Relaxed structures from a DFT study of a free-standing (001) film of 7 cation layers cut from monoclinic (P21/c) HfO2; bare

They can include metastable forms, forms that only their symmetry keeps from distorting, and reference structures, such as a clean host or a free molecule. Many lattices were held, and may come from another functional. Learned potentials proposed many of the starting structures, and made any amorphous part.

A film (14 Hf and 28 O atoms), relaxed in r2SCAN+rVV10:
42
Lattice="5.0868 0 0 0 5.1829 0 0 0 31.8" pbc="T T F"
O 4.048 1.527 7.005
O 1.262 4.184 7.352
Hf 2.826 0.25 7.915
Hf 0.091 2.778 8.16
O 1.596 1.56 8.662
O 3.599 3.883 9.067
O 3.965 1.218 9.569
O 0.819 3.518 10.092
Hf 2.493 2.379 10.474
Hf 4.733 4.965 10.863
O 1.292 0.938 11.235
O 3.154 3.88 11.805
O 3.62 1.357 12.131
O 0.383 4.292 12.757
Hf 2.078 0.237 13.081
Hf 4.287 2.819 13.498
O 0.89 1.706 13.819
O 2.723 3.929 14.458
O 3.208 1.267 14.726
O 5.034 3.487 15.384
Hf 1.649 2.381 15.691
Hf 3.855 4.973 16.11
O 0.469 0.896 16.417
O 2.296 3.858 17.075
O 2.781 1.338 17.342
O 4.613 4.298 17.982
Hf 1.217 0.227 18.303
Hf 3.426 2.828 18.72
O 0.035 1.7 19.044
O 1.884 3.948 19.67
O 2.35 1.288 19.996
O 4.212 3.528 20.567
Hf 0.771 2.373 20.938
Hf 3.011 4.97 21.327
O 4.687 0.924 21.707
O 1.54 3.807 22.232
O 1.907 1.29 22.732
O 3.909 4.15 23.138
Hf 0.328 0.184 23.639
Hf 2.68 2.84 23.885
O 4.245 1.59 24.445
O 1.456 4.115 24.795
